Relaxed surfaces of ZnSb2Ge (I-42d)

Miller indices refer to the conventional cell with roughly a = 6.1 Å, c = 12.0 Å. A slab's termination, or an adsorbate's site, needn't be the most stable one. Unless it was free, the lattice is the bulk crystal's, which may come from another functional.

A (101) slab (6 Ge, 12 Sb and 6 Zn atoms), relaxed in r2SCAN with the first 10 atoms held:
24
Lattice="6.1192 0 0 -3.0596 6.8056 0 0 0 29.9946" pbc="T T F"
Zn 3.06 4.055 11.923
Sb 1.555 2.009 12.606
Zn 0 6.77 13.289
Sb -1.53 4.736 13.95
Ge 0 2.679 14.656
Sb 4.564 0.634 15.339
Ge 3.06 5.394 16.022
Sb 1.53 3.337 16.728
Zn 3.06 1.303 17.389
Sb -1.505 6.064 18.072
Sb 1.997 5.375 7.225
Zn 2.611 2.994 8.172
Sb 1.302 0.483 8.37
Ge 0.113 5.466 9.127
Sb -1.486 3.348 9.843
Ge 0 1.27 10.568
Sb 1.49 6.079 11.308
Zn -0.066 3.948 18.758
Sb 4.474 1.968 19.48
Ge 3.041 6.77 20.105
Sb 1.684 4.523 20.685
Ge 3.273 2.628 21.841
Zn -0.071 5.833 21.968
Sb 1.24 0.818 22.313

A (110) slab (6 Ge, 12 Sb and 6 Zn atoms), relaxed in r2SCAN:
24
Lattice="7.4617 0 0 -2.4434 7.0503 0 0 0 25.1329" pbc="T T F"
Sb 3.685 2.679 6.743
Sb -1.26 6.271 7.073
Ge 3.516 0.307 7.666
Zn 5.896 3.692 7.683
Zn 2.664 3.347 9.134
Sb 2.576 6.02 9.316
Ge -2.415 7.001 9.349
Sb 0.125 2.61 9.356
Sb 3.855 2.583 11.385
Sb -1.138 6.141 11.527
Zn 1.332 6.999 11.469
Ge -1.105 3.476 11.554
Ge 2.626 3.476 13.579
Sb 2.593 6.141 13.606
Sb 0.124 2.583 13.748
Zn -2.399 6.999 13.664
Sb 3.856 2.61 15.777
Sb -1.155 6.02 15.817
Ge 1.316 7.001 15.784
Zn -1.067 3.347 15.999
Zn 2.165 3.692 17.45
Ge 7.247 0.307 17.467
Sb 2.47 6.271 18.06
Sb -0.046 2.679 18.39

A (101) slab (12 Ge, 24 Sb and 12 Zn atoms), relaxed in r2SCAN with the first 22 atoms held:
48
Lattice="7.4617 0 0 -2.4434 11.1623 0 0 0 30.6778" pbc="T T F"
Zn 4.953 1.128 11.923
Zn 0 6.709 11.923
Sb 3.704 3.339 12.606
Sb -1.248 8.92 12.606
Zn 1.222 2.805 13.289
Zn 3.731 8.386 13.289
Sb -0.006 5.035 13.95
Sb 2.503 10.616 13.95
Ge 4.953 4.483 14.656
Ge 0 10.064 14.656
Sb 1.216 1.158 15.339
Sb 3.725 6.739 15.339
Ge 6.174 0.579 16.022
Ge 1.222 6.16 16.022
Sb 4.926 2.817 16.728
Sb -0.027 8.398 16.728
Zn 2.443 2.256 17.389
Zn 4.953 7.837 17.389
Sb 1.195 4.467 18.072
Sb 3.704 10.048 18.072
Zn 6.174 3.933 18.755
Zn 1.222 9.514 18.755
Sb 1.592 7.044 7.261
Sb 5.126 9.59 8.291
Zn -0.79 7.444 8.356
Zn 3.344 2.056 8.482
Sb 2.088 4.361 8.595
Ge -0.379 3.136 8.891
Ge 2.694 8.707 9.073
Sb 1.303 11.023 9.844
Sb 6.169 5.455 9.955
Ge -1.284 10.607 10.523
Ge 3.654 5.122 10.65
Sb 0.002 1.756 11.204
Sb 2.458 7.348 11.334
Sb 4.902 6.172 19.338
Sb 2.579 0.663 19.48
Ge 0.069 0.028 20.083
Ge 2.467 5.552 20.117
Sb 6.176 2.205 20.774
Sb 0.972 7.687 20.755
Ge 5.868 7.19 21.564
Ge 3.762 1.388 21.841
Zn 2.774 8.906 22.071
Sb 2.76 3.96 22.244
Sb 5.178 9.693 22.33
Zn -0.195 3.902 22.48
Sb 5.237 5.387 23.462

A (112) slab (6 Ge, 12 Sb and 6 Zn atoms), relaxed in r2SCAN with the first 8 atoms held:
24
Lattice="7.4617 0 0 0 8.6539 0 0 0 22.2261" pbc="T T F"
Sb 4.926 0.018 10.694
Sb 1.195 2.146 10.694
Sb 4.946 4.309 10.665
Sb 1.216 6.508 10.665
Zn 2.443 0 11.561
Zn 6.174 2.163 11.561
Ge 2.443 4.327 11.561
Ge 6.174 6.49 11.561
Sb 0.147 0.138 6.907
Sb 3.878 2.025 6.907
Sb 0.257 4.436 7.631
Sb 3.988 6.381 7.631
Zn 5.178 4.041 7.973
Zn 1.447 6.777 7.973
Ge 5.212 0.016 8.051
Ge 1.481 2.147 8.051
Sb 2.2 0.133 14.19
Sb 5.931 2.03 14.19
Sb 2.403 4.251 14.226
Sb 6.134 6.566 14.226
Zn 7.268 4.224 14.474
Zn 3.537 6.593 14.474
Ge 7.282 0.043 15.419
Ge 3.551 2.12 15.419

A (001) slab (12 Ge, 24 Sb and 12 Zn atoms), relaxed in r2SCAN with the first 24 atoms held:
48
Lattice="8.6539 0 0 0 8.6539 0 0 0 30.9973" pbc="T T F"
Sb 4.309 2.146 11.699
Sb 0.018 2.181 11.699
Sb 4.345 6.508 11.699
Sb 8.636 6.473 11.699
Ge 0 0 13.219
Zn 4.327 0 13.219
Zn 0 4.327 13.219
Ge 4.327 4.327 13.219
Sb 6.473 0.018 14.739
Sb 2.146 4.345 14.739
Sb 6.508 4.309 14.739
Sb 2.181 8.636 14.739
Ge 2.163 2.163 16.259
Zn 6.49 2.163 16.259
Zn 2.163 6.49 16.259
Ge 6.49 6.49 16.259
Sb 8.636 2.146 17.778
Sb 4.345 2.181 17.778
Sb 0.018 6.508 17.778
Sb 4.309 6.473 17.778
Zn 0 0 19.298
Ge 4.327 0 19.298
Ge 0 4.327 19.298
Zn 4.327 4.327 19.298
Ge 4.421 0.429 6.812
Zn 4.586 2.753 7.659
Zn 0.09 0.665 7.868
Ge 0.271 3.162 7.93
Sb 2.459 4.371 8.483
Sb 6.639 4.254 8.649
Sb 2.429 8.642 8.611
Sb 6.38 8.608 8.597
Zn 2.153 2.143 10.131
Ge 2.19 6.477 10.149
Ge 6.492 2.085 10.227
Zn 6.49 6.468 10.161
Sb 2.189 -0.001 20.837
Sb 6.464 0 20.837
Sb 2.134 4.286 20.823
Sb 6.519 4.366 20.826
Zn 1.891 2.122 22.396
Ge 6.586 2.175 22.378
Ge 2.069 6.476 22.374
Zn 6.767 6.532 22.395
Sb 4.234 2.944 23.544
Sb 4.421 5.705 23.536
Sb 8.591 1.462 24.027
Sb 0.066 7.193 24.025

A (116) slab (12 Ge, 24 Sb and 12 Zn atoms), relaxed in r2SCAN with the first 16 atoms held:
48
Lattice="8.6539 0 0 0 14.3337 0 0 0 23.9217" pbc="T T F"
Zn 0 5.156 10.81
Ge 4.327 5.156 10.81
Zn 2.163 12.323 10.81
Ge 6.49 12.323 10.81
Sb 2.181 0.577 11.276
Sb 6.473 0.609 11.261
Sb 8.636 7.744 11.276
Sb 4.345 7.776 11.261
Ge 0 1.238 12.645
Zn 4.327 1.238 12.645
Ge 2.163 8.405 12.645
Zn 6.49 8.405 12.645
Sb 4.309 3.825 13.112
Sb 0.018 3.858 13.096
Sb 2.146 11.025 13.096
Sb 6.508 10.992 13.112
Sb 0.058 1.607 7.262
Sb 2.105 8.774 7.262
Sb 4.303 1.463 7.461
Sb 6.514 8.63 7.461
Ge 5.456 6.331 7.74
Ge 5.361 13.498 7.74
Zn 2.921 6.402 7.794
Zn 7.896 13.569 7.794
Ge 2.104 1.833 8.911
Zn 6.626 1.885 8.866
Ge 0.06 9 8.911
Zn 4.192 9.052 8.866
Sb 2.14 4.481 9.428
Sb 6.5 4.536 9.412
Sb 0.024 11.648 9.428
Sb 4.318 11.703 9.412
Ge 6.455 4.315 14.528
Zn 2.168 4.42 14.546
Ge 4.362 11.482 14.528
Zn 8.65 11.587 14.546
Sb 6.277 6.942 14.875
Sb 4.54 14.109 14.875
Sb 2.055 7.114 15.024
Sb 0.109 14.281 15.024
Ge 2.447 0.936 15.809
Ge 8.37 8.103 15.809
Zn 6.577 1.078 15.938
Zn 4.24 8.245 15.938
Sb 2.933 3.222 16.859
Sb 5.834 3.331 16.95
Sb 7.884 10.389 16.859
Sb 4.983 10.498 16.95

A (114) slab (10 Ge, 20 Sb and 10 Zn atoms), relaxed in r2SCAN with the first 16 atoms held:
40
Lattice="8.6539 0 0 4.3269 10.5756 0 0 0 25.4928" pbc="T T F"
Ge 2.163 3.517 10.881
Zn 6.49 3.517 10.881
Sb 6.508 6.147 10.891
Sb 10.8 6.176 10.871
Ge 4.327 7.035 12.125
Zn 8.654 7.035 12.125
Sb 4.345 9.693 12.114
Sb 8.636 9.664 12.135
Sb 2.181 2.606 13.378
Sb 6.473 2.635 13.358
Zn 6.49 10.552 13.368
Ge 10.817 10.552 13.368
Zn 4.327 3.494 14.612
Ge 8.654 3.494 14.612
Sb 4.309 6.124 14.622
Sb 8.672 6.153 14.602
Sb 4.578 6.671 6.792
Sb 8.803 6.724 6.978
Zn 3.756 4.434 7.728
Ge 9.903 4.549 7.708
Sb 7.078 9.775 8.008
Zn 11.17 7.121 8.398
Ge 6.599 7.171 8.419
Zn 0.72 0.461 8.997
Sb 11.493 9.635 9.331
Sb 8.677 2.941 9.453
Sb 4.384 2.684 9.615
Ge 4.642 0.013 9.692
Sb 6.574 9.613 15.817
Ge 6.444 6.956 15.898
Zn 10.836 6.985 15.886
Sb 10.772 9.646 15.893
Zn 8.708 0.137 16.603
Sb 4.523 2.287 17.005
Sb 8.755 2.718 17.188
Ge 8.643 10.211 17.459
Ge 2.518 3.737 17.709
Zn 6.448 3.884 17.8
Sb 2.948 6.175 18.367
Sb 5.842 6.306 18.441

A (100) slab (8 Ge, 16 Sb and 8 Zn atoms), relaxed in r2SCAN:
32
Lattice="6.1192 0 0 0 12.158 0 0 0 26.5687" pbc="T T F"
Sb 4.968 11.287 6.998
Sb 0.985 1.127 7.173
Ge 5.614 3.141 8.38
Ge 3.053 0.094 8.67
Zn 5.834 9.675 8.81
Zn 3.052 5.842 9.512
Sb 1.294 4.157 10.177
Sb 4.734 7.651 10.172
Sb 1.688 10.565 10.214
Sb 4.529 1.586 10.276
Zn 6.106 12.113 11.578
Ge 0.061 5.968 11.725
Zn 3.01 2.969 11.838
Ge 3.121 9.038 11.826
Sb 1.469 1.387 13.254
Sb 4.483 4.571 13.295
Sb 1.591 7.466 13.314
Sb 4.695 10.65 13.274
Ge 6.057 2.959 14.743
Zn 0.05 9.048 14.731
Ge 2.999 12.047 14.844
Zn 3.073 6.034 14.991
Sb 4.65 7.665 16.292
Sb 4.445 1.572 16.397
Sb 1.372 4.486 16.355
Sb 1.766 10.236 16.392
Zn 0.008 11.921 17.056
Zn 3.345 3.596 17.758
Ge 0.007 6.173 17.898
Ge 3.564 9.22 18.189
Sb 2.075 7.206 19.396
Sb 4.211 5.208 19.571

A (211) slab (8 Ge, 16 Sb and 8 Zn atoms), relaxed in r2SCAN with the first 12 atoms held:
32
Lattice="7.4617 0 0 -0.0657 11.4264 0 0 0 24.6474" pbc="T T F"
Zn 6.174 5.706 10.477
Sb 3.692 6.515 10.789
Zn 4.953 1.624 11.145
Sb 2.47 2.42 11.489
Ge 3.665 8.969 11.812
Sb 1.162 9.791 12.168
Ge 2.443 4.887 12.48
Sb 7.402 5.723 12.802
Zn 1.222 0.805 13.147
Sb 6.201 1.614 13.459
Zn 7.396 8.149 13.814
Sb 4.914 8.945 14.159
Sb 2.515 4.076 7.348
Ge 5.148 4.376 7.35
Sb 0.89 0.104 7.927
Sb 7.097 7.312 8.532
Zn 3.159 10.816 8.56
Zn 1.927 6.196 8.816
Ge 1.245 2.525 9.123
Sb 6.154 3.225 9.484
Ge 0.035 9.642 9.724
Sb 5.043 10.59 10.235
Ge 6.174 3.997 14.573
Sb 3.62 4.956 14.886
Ge 5.01 11.425 15.15
Sb 2.614 0.847 15.447
Zn 3.083 7.548 15.381
Zn 1.961 3.291 16.051
Sb 0.789 8.055 16.441
Ge 0.934 10.601 16.519
Sb 7.044 3.43 17.068
Sb 6.419 0.58 17.42

A (213) slab (10 Ge, 20 Sb and 10 Zn atoms), relaxed in r2SCAN with the first 15 atoms held:
40
Lattice="7.4617 0 0 2.5091 13.4509 0 0 0 25.327" pbc="T T F"
Ge 4.953 7.428 10.816
Sb 7.435 11.848 11.118
Ge 8.683 9.515 11.383
Sb 1.195 0.45 11.676
Zn 4.953 11.603 11.95
Sb 4.946 2.546 12.215
Zn 6.174 0.24 12.517
Sb 1.216 4.668 12.791
Ge 2.443 2.328 13.084
Sb 4.926 6.748 13.386
Ge 6.174 4.416 13.651
Sb 8.657 8.802 13.944
Zn 2.443 6.504 14.218
Sb 4.946 10.897 14.483
Zn 6.174 8.592 14.785
Sb 6.281 11.129 6.73
Sb 2.439 13.019 7.513
Zn 6.953 9.185 8.132
Sb 3.765 1.54 8.174
Zn 4.079 11.074 8.176
Ge 7.484 12.654 8.578
Sb 3.917 5.801 9.047
Ge 1.312 1.193 9.117
Sb 7.456 3.439 9.472
Zn 4.813 3.425 9.707
Sb 7.496 7.569 10.031
Zn 1.617 5.354 10.123
Sb 3.724 9.794 10.472
Sb 8.448 12.983 15.054
Ge 2.39 10.726 15.32
Sb 2.477 1.414 15.619
Zn 7.381 1.482 15.969
Sb 6.192 3.85 16.276
Zn 3.621 3.546 16.435
Ge 6.107 12.5 16.355
Sb 2.457 5.778 16.912
Ge 3.775 8.017 16.965
Ge 7.377 6.092 17.132
Sb 6.726 8.559 17.497
Sb 1.943 9.729 17.796

A (102) slab (10 Ge, 20 Sb and 10 Zn atoms), relaxed in r2SCAN:
40
Lattice="6.1192 0 0 0 17.251 0 0 0 22.9408" pbc="T T F"
Sb 1.342 8.628 6.848
Sb 1.454 13.029 6.785
Sb 1.448 4.198 7.033
Sb 1.554 17.248 6.999
Zn 2.632 10.794 7.548
Zn 2.668 6.503 7.554
Ge 2.723 15.017 7.723
Ge 2.833 2.112 7.801
Sb 4.744 10.816 9.143
Ge 0.158 8.636 9.184
Zn 0.271 12.907 9.208
Ge 0.077 4.35 9.322
Sb 4.658 6.509 9.261
Zn 0.142 17.172 9.317
Sb 4.751 15.021 9.38
Sb 4.776 2.101 9.484
Zn 3.103 6.5 11.381
Sb 1.63 8.668 11.438
Ge 3.244 10.802 11.352
Sb 1.655 4.299 11.47
Sb 1.64 12.924 11.47
Sb 1.63 17.18 11.503
Zn 3.103 2.097 11.56
Ge 3.244 15.046 11.589
Sb 4.776 6.496 13.456
Ge 0.077 4.247 13.618
Zn 0.142 8.677 13.624
Sb 4.751 10.827 13.561
Sb 4.658 2.088 13.679
Zn 0.271 12.942 13.733
Sb 4.744 15.032 13.798
Ge 0.158 17.212 13.756
Ge 2.833 6.485 15.139
Ge 2.723 10.831 15.217
Zn 2.668 2.094 15.386
Zn 2.632 15.054 15.393
Sb 1.448 4.399 15.907
Sb 1.554 8.601 15.942
Sb 1.342 17.22 16.092
Sb 1.454 12.819 16.156

A (103) slab (8 Ge, 16 Sb and 8 Zn atoms), relaxed in r2SCAN with the first 12 atoms held:
32
Lattice="6.1192 0 0 -3.0596 11.0093 0 0 0 27.3869" pbc="T T F"
Ge 3.06 4.162 11.364
Sb 1.53 6.298 11.772
Zn 3.06 8.392 12.208
Sb 1.555 10.506 12.631
Zn 0 1.612 13.053
Sb 4.589 3.705 13.489
Ge 0 5.841 13.898
Sb -1.555 7.955 14.32
Ge 0 10.07 14.742
Sb 1.53 1.196 15.151
Zn 3.06 3.29 15.587
Sb 1.555 5.404 16.009
Sb 1.422 7.271 7.287
Ge 2.009 4.813 7.986
Sb 4.392 0.301 8.186
Ge 2.797 9.149 8.428
Zn -0.4 2.353 9.12
Sb 4.442 4.678 9.135
Zn 0.077 6.63 9.588
Sb -1.426 8.757 10.146
Ge 0.011 10.981 10.507
Sb 1.475 2.062 10.915
Zn 3.108 7.476 16.471
Sb 1.504 9.554 16.905
Ge 0.032 0.708 17.339
Sb 4.676 2.875 17.655
Ge 0.082 5.041 18.157
Sb -1.814 6.85 18.724
Zn -0.563 9.455 18.654
Zn 2.632 2.664 19.293
Sb 1.215 0.454 19.681
Sb 2.099 5.181 19.985

A (111) slab (10 Ge, 20 Sb and 10 Zn atoms), relaxed in r2SCAN with the first 16 atoms held:
40
Lattice="8.6539 0 0 -4.3269 12.9051 0 0 0 23.9784" pbc="T T F"
Sb 6.508 5.74 10.231
Sb 2.146 5.752 10.197
Zn 0 7.178 10.724
Ge 4.327 7.178 10.724
Sb -0.018 2.151 11.25
Sb 4.345 2.163 11.216
Ge 2.163 3.589 11.743
Zn 6.49 3.589 11.743
Sb -2.181 11.479 12.236
Sb 2.181 11.467 12.269
Zn 0 0 12.762
Ge 4.327 0 12.762
Sb 0.018 7.89 13.255
Sb 4.309 7.878 13.288
Ge -2.163 9.316 13.781
Zn 2.163 9.316 13.781
Sb 4.476 3.671 6.657
Sb 0.091 3.441 6.978
Sb 2.801 12.701 7.856
Zn 5.128 1.477 7.973
Zn 2.338 4.423 7.966
Ge 6.509 4.428 7.968
Ge 0.378 1.467 8.748
Sb 2.873 0.448 8.957
Sb 4.412 9.268 8.997
Sb 0.109 9.445 9.429
Zn -2.113 10.782 9.694
Ge 2.358 10.806 9.7
Sb 6.533 4.123 14.321
Sb 2.034 4.354 14.319
Zn 4.371 5.505 14.326
Ge -0.134 5.824 15.003
Sb -0.167 0.713 15.328
Sb 4.392 0.683 15.33
Zn 2.116 1.921 15.267
Zn 0.026 11.104 16.152
Ge 4.166 11.151 16.166
Ge 6.426 2.216 16.252
Sb -2.252 9.739 16.388
Sb 2.157 9.614 16.49
